Relaxed crystal structures

MnCl2 (Pnnm), relaxed in r2SCAN+U:
{"group": "Pnnm", "cell": {"a": 6.163, "b": 5.875, "c": 3.771}, "sites": [["Mn", "2a", 0, 0, 0], ["Cl", "4g", 0.3321, 0.2726, 0]]}

MnCl2 (P42/mnm), relaxed in r2SCAN+U:
{"group": "P4_2/mnm", "cell": {"a": 6.042, "c": 3.789}, "sites": [["Mn", "2a", 0, 0, 0], ["Cl", "4f", 0.3032, 0.3032, 0]]}

MgMn2Cl6 (P42/mnm), relaxed in r2SCAN+U:
{"group": "P4_2/mnm", "cell": {"a": 6.008, "c": 11.288}, "sites": [["Mg", "2a", 0, 0, 0], ["Mn", "4e", 0, 0, 0.3334], ["Cl", "4f", 0.3006, 0.3006, 0], ["Cl", "8j", 0.3041, 0.3041, 0.3356]]}

Mn2CrCl6 (P42/mnm), relaxed in r2SCAN+U:
{"group": "P4_2/mnm", "cell": {"a": 6.15, "c": 10.993}, "sites": [["Cr", "2a", 0, 0, 0], ["Mn", "4e", 0, 0, 0.3352], ["Cl", "4f", 0.3079, 0.3079, 0], ["Cl", "8j", 0.3096, 0.3096, 0.3371]]}

MnCl2 (I-42d), relaxed in PBE+U:
{"group": "I-42d", "cell": {"a": 6.196, "c": 10.606}, "sites": [["Mn", "4a", 0, 0, 0], ["Cl", "8d", 0.2057, 0.25, 0.125]]}

MnCrCl4 (P21212), relaxed in r2SCAN+U:
{"group": "P2_12_12", "cell": {"a": 6.384, "b": 5.934, "c": 7.217}, "sites": [["Cr", "2a", 0, 0, 0.1249], ["Mn", "2a", 0, 0, 0.6308], ["Cl", "4c", 0.3484, 0.274, 0.1164], ["Cl", "4c", 0.3418, 0.2761, 0.6292]]}
